Relaxed structures: R-3c IrF3(10-11) on Pbca HfO2(001)

2 cells of IrF3(10-11) on 1 of HfO2(001), with [1-210] along [100]; the film is strained by +4.9% and +3.0% in the plane and −4.1% along its normal. The learned potential PET-MAD placed the film on the substrate, for up to three pairs of terminations. DFT then relaxed up to 6 Å on each side of the interface, with the rest of the substrate held and the rest of the film rigid, and the same atoms of each slab alone.

The interface (54 F, 28 Hf, 18 Ir and 56 O atoms), relaxed in r2SCAN+rVV10:
156
Lattice="5.037 0 0 0 9.9676 0 0 0 50.4" pbc="T T F"
O 2.62 4.955 7.388
O 4.933 9.943 7.39
O 0.306 2.807 7.651
O 2.214 7.791 7.65
Hf 3.788 3.776 8.414
Hf 3.769 8.76 8.416
Hf 0.967 1.214 8.59
Hf 1.555 6.196 8.589
O 2.897 2.089 8.997
O 4.663 7.073 8.996
O 0.092 4.8 9.714
O 2.43 9.782 9.715
O 2.598 4.78 9.893
O 4.961 9.766 9.893
O 0.425 2.192 10.352
O 2.095 7.175 10.351
Hf 3.688 1.139 10.866
Hf 3.872 6.123 10.864
Hf 1.298 3.841 11.248
Hf 1.223 8.825 11.249
O 3.108 2.874 11.744
O 4.449 7.86 11.744
O 2.475 0.21 12.294
O 0.046 5.194 12.293
O 4.986 0.265 12.464
O 2.572 5.249 12.464
O 0.662 2.902 13.044
O 1.856 7.885 13.044
Hf 3.807 3.836 13.506
Hf 3.749 8.819 13.506
Hf 1.288 1.148 13.872
Hf 1.23 6.132 13.872
O 3.181 2.082 14.334
O 4.375 7.066 14.334
O 2.506 4.749 14.931
O 0.012 9.733 14.931
O 5.025 4.749 15.054
O 2.531 9.733 15.054
O 0.662 2.082 15.651
O 1.856 7.066 15.651
Hf 3.807 1.148 16.113
Hf 3.749 6.132 16.113
Hf 1.288 3.836 16.479
Hf 1.23 8.819 16.479
O 3.181 2.902 16.941
O 4.375 7.885 16.941
O 2.506 0.234 17.538
O 0.012 5.218 17.538
O 5.025 0.234 17.661
O 2.531 5.218 17.661
O 0.662 2.902 18.258
O 1.856 7.885 18.258
Hf 3.807 3.836 18.72
Hf 3.749 8.819 18.72
Hf 1.288 1.148 19.086
Hf 1.23 6.132 19.086
O 3.181 2.082 19.548
O 4.375 7.066 19.548
O 2.485 4.744 20.119
O 0.044 9.677 20.152
O 5.007 4.759 20.271
O 2.538 9.733 20.282
O 0.623 2.068 20.851
O 1.901 7.105 20.919
Hf 3.794 1.091 21.356
Hf 3.754 6.109 21.368
Hf 1.257 3.825 21.65
Hf 1.249 8.867 21.706
O 3.072 2.769 22.15
O 4.53 7.813 22.259
O 2.502 5.101 22.691
O 0.014 0.338 22.785
O 5.018 5.153 22.794
O 2.551 0.033 22.873
O 0.726 3.021 23.634
Hf 3.758 3.655 23.918
O 2.266 7.544 23.879
Hf 4.005 8.748 23.992
Hf 1.385 1.306 24.432
Hf 1.371 5.735 24.372
O 3.185 1.924 24.763
O 0.672 9.46 24.842
O 0.004 7.19 25.042
O 3.057 4.989 25.066
Ir 1.645 8.102 25.767
F 0.734 4.588 25.99
F 3.389 9.354 26.045
F 0.497 1.535 26.321
F 2.666 6.772 26.909
F 3.344 3.984 27.476
F 1.026 8.914 27.481
Ir 4.483 0.184 27.623
Ir 1.82 5.137 27.72
F 2.825 1.307 27.891
F 0.172 6.347 27.905
F 1.002 3.528 28.596
F 3.598 8.709 28.69
F 0.289 0.904 29.264
F 2.734 5.839 29.356
Ir 1.924 2.032 29.57
Ir 4.371 7.025 29.572
F 3.584 3.111 29.871
F 1.012 8.106 29.875
F 0.162 5.441 30.506
F 2.734 0.475 30.58
F 1.04 2.763 31.248
F 3.559 7.747 31.248
Ir 4.416 3.873 31.518
Ir 1.897 8.857 31.518
F 2.745 4.967 31.79
F 0.227 9.951 31.79
F 3.603 2.295 32.482
F 1.084 7.279 32.482
F 0.233 4.602 33.185
F 2.751 9.586 33.185
Ir 4.417 0.721 33.457
Ir 1.899 5.705 33.457
F 1.05 1.82 33.727
F 3.568 6.804 33.727
F 2.711 4.127 34.422
F 0.193 9.111 34.422
F 3.559 1.443 35.124
F 1.04 6.427 35.124
Ir 1.897 2.553 35.395
Ir 4.416 7.537 35.395
F 0.227 3.647 35.666
F 2.745 8.631 35.666
F 1.084 0.975 36.359
F 3.603 5.958 36.359
F 2.751 3.282 37.061
F 0.233 8.266 37.061
Ir 4.417 4.385 37.333
Ir 1.899 9.368 37.333
F 3.568 0.5 37.604
F 1.05 5.484 37.604
F 0.106 2.769 38.318
F 2.737 7.84 38.362
F 1.035 0.159 38.985
F 3.561 5.109 38.985
Ir 4.362 1.191 39.321
Ir 1.913 6.228 39.266
F 0.355 7.438 39.632
F 2.604 2.126 39.703
F 1.06 4.57 39.957
F 3.668 9.48 40.248
F 0.076 2 41.001
F 2.812 6.825 41.08
Ir 1.722 3.122 41.211
F 3.473 4.038 41.414
Ir 4.594 8.153 41.415
F 0.998 9.307 41.577
Ir 4.394 5.672 41.942
F 2.316 1.808 42.428
F 0.773 4.391 42.551
F 0.524 7.069 42.803
F 3.681 8.854 42.894

The strained slab of R-3c IrF3(10-11) alone (54 F and 18 Ir atoms), relaxed in r2SCAN+rVV10:
72
Lattice="5.037 0 0 0 9.9676 0 0 0 30.24" pbc="T T F"
F 1.03 4.278 6.722
F 2.703 6.19 6.682
F 3.169 8.877 7.079
F 4.804 1.493 7.248
Ir 1.718 7.614 7.636
F 3.437 4.048 8.018
Ir 1.909 5.102 8.148
F 0.867 9.204 8.303
Ir 4.144 0.146 8.403
F 0.121 6.407 8.422
F 2.512 1.292 8.55
F 1.048 3.763 9.333
F 3.428 8.651 9.621
F 0.015 1.124 9.91
F 2.717 5.83 9.928
Ir 1.756 2.083 10.233
Ir 4.3 6.993 10.281
F 3.458 3.118 10.559
F 0.912 8.112 10.578
F 2.521 0.496 11.23
F 0.109 5.395 11.188
F 0.943 2.75 11.94
F 3.461 7.734 11.94
Ir 4.318 3.86 12.211
Ir 1.8 8.843 12.211
F 2.647 4.954 12.482
F 0.129 9.938 12.482
F 3.505 2.282 13.175
F 0.987 7.265 13.175
F 0.135 4.589 13.878
F 2.653 9.572 13.878
Ir 4.319 0.708 14.149
Ir 1.801 5.691 14.149
F 0.952 1.807 14.42
F 3.47 6.791 14.42
F 2.613 4.114 15.115
F 0.095 9.097 15.115
F 3.461 1.43 15.816
F 0.943 6.414 15.816
Ir 1.8 2.54 16.087
Ir 4.318 7.523 16.087
F 0.129 3.634 16.359
F 2.647 8.618 16.359
F 0.987 0.962 17.051
F 3.505 5.945 17.051
F 2.653 3.269 17.754
F 0.135 8.252 17.754
Ir 4.319 4.371 18.026
Ir 1.801 9.355 18.026
F 3.47 0.487 18.297
F 0.952 5.471 18.297
F 0.008 2.756 19.011
F 2.639 7.827 19.054
F 0.937 0.145 19.677
F 3.463 5.096 19.678
Ir 4.265 1.178 20.014
Ir 1.815 6.215 19.959
F 0.257 7.424 20.325
F 2.507 2.113 20.396
F 0.962 4.557 20.65
F 3.571 9.466 20.94
F 5.015 1.987 21.694
F 2.714 6.812 21.772
Ir 1.625 3.109 21.903
F 3.375 4.025 22.107
Ir 4.496 8.14 22.108
F 0.9 9.294 22.27
Ir 4.296 5.659 22.635
F 2.218 1.795 23.12
F 0.675 4.378 23.243
F 0.426 7.056 23.496
F 3.583 8.841 23.587
